Relaxed structures: AgCdAlTe3

In AgCdAlTe3, every Cd atom was replaced by Mn, Zn, Hg or Pb. Each began in the structure of AgCdAlTe3, and the atoms and the lattice relaxed within its symmetry.

AgCdAlTe3 (Cm), relaxed in PBEsol+U (VASP):
{"group": "Cm", "cell": {"a": 14.759, "b": 4.435, "c": 6.374, "beta": 115.55}, "sites": [["Ag", "2a", 0.0002, 0, 0.9996], ["Al", "2a", 0.1601, 0.5, 0.6395], ["Cd", "2a", 0.3288, 0, 0.323], ["Te", "2a", 0.0015, 0.5, 0.248], ["Te", "2a", 0.1596, 0, 0.8824], ["Te", "2a", 0.3268, 0.5, 0.5892]]}

AgMnAlTe3 (Cm), spin-polarized, not the ground state, relaxed in PBEsol (our DFT code):
{"group": "Cm", "cell": {"a": 14.516, "b": 4.37, "c": 6.271, "beta": 115.57}, "sites": [["Ag", "2a", 0.4985, 0.5, 0.002], ["Al", "2a", 0.1617, 0.5, 0.6814], ["Mn", "2a", 0.3289, 0, 0.3331], ["Te", "2a", 0.166, 0, 0.4351], ["Te", "2a", 0.3261, 0.5, 0.0827], ["Te", "2a", 0.4957, 0, 0.7378]]}

AgMnAlTe3 (Cm), spin-polarized, not the ground state, relaxed in r2SCAN (our DFT code):
{"group": "Cm", "cell": {"a": 14.734, "b": 4.402, "c": 6.391, "beta": 115.64}, "sites": [["Ag", "2a", 0.499, 0.5, 0.0039], ["Al", "2a", 0.1612, 0.5, 0.6811], ["Mn", "2a", 0.3292, 0, 0.3339], ["Te", "2a", 0.1658, 0, 0.4405], ["Te", "2a", 0.3236, 0.5, 0.0753], ["Te", "2a", 0.4982, 0, 0.7375]]}

AgMnAlTe3 (Cm), spin-polarized, not the ground state, relaxed in PBEsol+U (VASP):
{"group": "Cm", "cell": {"a": 14.653, "b": 4.398, "c": 6.34, "beta": 115.59}, "sites": [["Ag", "2a", 0.4997, 0.5, 0.0023], ["Al", "2a", 0.1606, 0.5, 0.6812], ["Mn", "2a", 0.329, 0, 0.3335], ["Te", "2a", 0.1628, 0, 0.4365], ["Te", "2a", 0.3262, 0.5, 0.0725], ["Te", "2a", 0.4986, 0, 0.7463]]}

AgMnAlTe3 (Cm), spin-polarized, not the ground state, relaxed in r2SCAN+rVV10 (our DFT code):
{"group": "Cm", "cell": {"a": 14.65, "b": 4.377, "c": 6.356, "beta": 115.61}, "sites": [["Ag", "2a", 0.4992, 0.5, 0.0047], ["Al", "2a", 0.1611, 0.5, 0.6807], ["Mn", "2a", 0.3292, 0, 0.3338], ["Te", "2a", 0.1658, 0, 0.4394], ["Te", "2a", 0.324, 0.5, 0.0755], ["Te", "2a", 0.4978, 0, 0.7381]]}

AgZnAlTe3 (Cm), relaxed in PBEsol (our DFT code):
{"group": "Cm", "cell": {"a": 14.434, "b": 4.331, "c": 6.226, "beta": 115.54}, "sites": [["Ag", "2a", 0.4968, 0.5, 0.0031], ["Al", "2a", 0.1617, 0.5, 0.6799], ["Te", "2a", 0.1683, 0, 0.4322], ["Te", "2a", 0.3253, 0.5, 0.0886], ["Te", "2a", 0.4945, 0, 0.7348], ["Zn", "2a", 0.3304, 0, 0.3336]]}

AgZnAlTe3 (Cm), relaxed in r2SCAN (our DFT code):
{"group": "Cm", "cell": {"a": 14.571, "b": 4.351, "c": 6.308, "beta": 115.63}, "sites": [["Ag", "2a", 0.4966, 0.5, 0.9887], ["Al", "2a", 0.1618, 0.5, 0.6437], ["Te", "2a", 0.1696, 0, 0.9021], ["Te", "2a", 0.3231, 0.5, 0.5594], ["Te", "2a", 0.4954, 0, 0.2605], ["Zn", "2a", 0.3305, 0, 0.3273]]}

AgZnAlTe3 (Cm), relaxed in PBEsol+U (VASP):
{"group": "Cm", "cell": {"a": 14.42, "b": 4.327, "c": 6.22, "beta": 115.53}, "sites": [["Ag", "2a", 0.4966, 0.5, 0.0032], ["Al", "2a", 0.1618, 0.5, 0.6799], ["Te", "2a", 0.1687, 0, 0.4316], ["Te", "2a", 0.3253, 0.5, 0.09], ["Te", "2a", 0.4941, 0, 0.7339], ["Zn", "2a", 0.3305, 0, 0.3337]]}

AgZnAlTe3 (Cm), relaxed in r2SCAN+rVV10 (our DFT code):
{"group": "Cm", "cell": {"a": 14.497, "b": 4.327, "c": 6.273, "beta": 115.64}, "sites": [["Ag", "2a", 0.4967, 0.5, 0.988], ["Al", "2a", 0.1617, 0.5, 0.644], ["Te", "2a", 0.1696, 0, 0.9032], ["Te", "2a", 0.3234, 0.5, 0.5598], ["Te", "2a", 0.4951, 0, 0.2593], ["Zn", "2a", 0.3305, 0, 0.3275]]}

AgHgAlTe3 (Cm), relaxed in PBEsol (our DFT code):
{"group": "Cm", "cell": {"a": 14.757, "b": 4.443, "c": 6.373, "beta": 115.54}, "sites": [["Ag", "2a", 0.0001, 0, 0.0015], ["Al", "2a", 0.3404, 0, 0.3598], ["Hg", "2a", 0.1699, 0.5, 0.6754], ["Te", "2a", 0.1736, 0, 0.4099], ["Te", "2a", 0.3407, 0.5, 0.1177], ["Te", "2a", 0.4983, 0, 0.7538]]}

AgHgAlTe3 (Cm), relaxed in r2SCAN (our DFT code):
{"group": "Cm", "cell": {"a": 14.914, "b": 4.458, "c": 6.474, "beta": 115.7}, "sites": [["Ag", "2a", 0.4997, 0.5, 0.9962], ["Al", "2a", 0.1594, 0.5, 0.6402], ["Hg", "2a", 0.331, 0, 0.3253], ["Te", "2a", 0.0028, 0.5, 0.2519], ["Te", "2a", 0.1603, 0, 0.88], ["Te", "2a", 0.3239, 0.5, 0.5882]]}

AgHgAlTe3 (Cm), relaxed in PBEsol+U (VASP):
{"group": "Cm", "cell": {"a": 14.767, "b": 4.446, "c": 6.376, "beta": 115.54}, "sites": [["Ag", "2a", 0.0001, 0, 0.0013], ["Al", "2a", 0.3404, 0, 0.3599], ["Hg", "2a", 0.1699, 0.5, 0.6756], ["Te", "2a", 0.1735, 0, 0.4094], ["Te", "2a", 0.3409, 0.5, 0.1177], ["Te", "2a", 0.4982, 0, 0.7544]]}

AgHgAlTe3 (Cm), relaxed in r2SCAN+rVV10 (our DFT code):
{"group": "Cm", "cell": {"a": 14.828, "b": 4.432, "c": 6.433, "beta": 115.71}, "sites": [["Ag", "2a", 0.4998, 0.5, 0.0038], ["Al", "2a", 0.1595, 0.5, 0.6783], ["Hg", "2a", 0.3308, 0, 0.3367], ["Te", "2a", 0.0025, 0.5, 0.7542], ["Te", "2a", 0.1602, 0, 0.4393], ["Te", "2a", 0.3243, 0.5, 0.06]]}

AgPbAlTe3 (Cm), relaxed in PBEsol (our DFT code):
{"group": "Cm", "cell": {"a": 13.749, "b": 4.388, "c": 7.115, "beta": 111.7}, "sites": [["Ag", "2a", 0.0129, 0, 0.0275], ["Al", "2a", 0.1543, 0.5, 0.616], ["Pb", "2a", 0.3014, 0, 0.3202], ["Te", "2a", 0.008, 0.5, 0.2542], ["Te", "2a", 0.1512, 0, 0.8265], ["Te", "2a", 0.3492, 0.5, 0.6373]]}

AgPbAlTe3 (Cm), relaxed in r2SCAN (our DFT code):
{"group": "Cm", "cell": {"a": 14.196, "b": 4.4, "c": 7.181, "beta": 111.52}, "sites": [["Ag", "2a", 0.4914, 0.5, 0.9792], ["Al", "2a", 0.3451, 0, 0.3801], ["Pb", "2a", 0.1902, 0.5, 0.6806], ["Te", "2a", 0.1568, 0, 0.3658], ["Te", "2a", 0.3521, 0.5, 0.1752], ["Te", "2a", 0.4874, 0, 0.7373]]}

AgPbAlTe3 (Cm), relaxed in PBEsol+U (VASP):
{"group": "Cm", "cell": {"a": 13.738, "b": 4.392, "c": 7.119, "beta": 111.76}, "sites": [["Ag", "2a", 0.4867, 0.5, 0.9717], ["Al", "2a", 0.3456, 0, 0.384], ["Pb", "2a", 0.1996, 0.5, 0.6807], ["Te", "2a", 0.1503, 0, 0.3624], ["Te", "2a", 0.3485, 0.5, 0.1731], ["Te", "2a", 0.4923, 0, 0.7463]]}

AgPbAlTe3 (Cm), relaxed in r2SCAN+rVV10 (our DFT code):
{"group": "Cm", "cell": {"a": 13.866, "b": 4.363, "c": 7.209, "beta": 111.65}, "sites": [["Ag", "2a", 0.0104, 0, 0.023], ["Al", "2a", 0.1546, 0.5, 0.6184], ["Pb", "2a", 0.3036, 0, 0.319], ["Te", "2a", 0.0102, 0.5, 0.2611], ["Te", "2a", 0.1512, 0, 0.8261], ["Te", "2a", 0.347, 0.5, 0.6343]]}

AgPbAlTe3 (Cm), held on the lattice of AgCdAlTe3, relaxed in HSE06 (our DFT code):
{"group": "Cm", "cell": {"a": 14.928, "b": 4.453, "c": 6.482, "beta": 115.69}, "sites": [["Ag", "2a", 0.485, 0.5, 0.976], ["Al", "2a", 0.3417, 0, 0.3706], ["Pb", "2a", 0.1789, 0.5, 0.6848], ["Te", "2a", 0.1684, 0, 0.3589], ["Te", "2a", 0.3586, 0.5, 0.1732], ["Te", "2a", 0.4904, 0, 0.7548]]}

AgPbAlTe3 (Cm), held on the lattice of AgCdAlTe3, relaxed in PBEsol (our DFT code):
{"group": "Cm", "cell": {"a": 14.752, "b": 4.433, "c": 6.373, "beta": 115.56}, "sites": [["Ag", "2a", 0.0196, 0, 0.0357], ["Al", "2a", 0.1601, 0.5, 0.6273], ["Pb", "2a", 0.3165, 0, 0.3112], ["Te", "2a", 0.0064, 0.5, 0.2412], ["Te", "2a", 0.1375, 0, 0.8185], ["Te", "2a", 0.3369, 0.5, 0.648]]}

AgPbAlTe3 (Cm), held on the lattice of AgCdAlTe3, relaxed in r2SCAN (our DFT code):
{"group": "Cm", "cell": {"a": 14.912, "b": 4.453, "c": 6.47, "beta": 115.68}, "sites": [["Ag", "2a", 0.017, 0, 0.0275], ["Al", "2a", 0.1584, 0.5, 0.6283], ["Pb", "2a", 0.3198, 0, 0.3142], ["Te", "2a", 0.0087, 0.5, 0.2436], ["Te", "2a", 0.1404, 0, 0.8242], ["Te", "2a", 0.3327, 0.5, 0.644]]}

AgPbAlTe3 (Cm), held on the lattice of AgCdAlTe3, relaxed in PBEsol+U (VASP):
{"group": "Cm", "cell": {"a": 14.759, "b": 4.435, "c": 6.374, "beta": 115.55}, "sites": [["Ag", "2a", 0.0198, 0, 0.0363], ["Al", "2a", 0.1602, 0.5, 0.6273], ["Pb", "2a", 0.3163, 0, 0.3105], ["Te", "2a", 0.0064, 0.5, 0.2407], ["Te", "2a", 0.1372, 0, 0.8183], ["Te", "2a", 0.3372, 0.5, 0.6487]]}

AgPbAlTe3 (Cm), held on the lattice of AgCdAlTe3, relaxed in r2SCAN+rVV10 (our DFT code):
{"group": "Cm", "cell": {"a": 14.828, "b": 4.427, "c": 6.433, "beta": 115.7}, "sites": [["Ag", "2a", 0.0201, 0, 0.0328], ["Al", "2a", 0.1589, 0.5, 0.6263], ["Pb", "2a", 0.3175, 0, 0.3128], ["Te", "2a", 0.0067, 0.5, 0.2428], ["Te", "2a", 0.1391, 0, 0.8198], ["Te", "2a", 0.3347, 0.5, 0.6473]]}
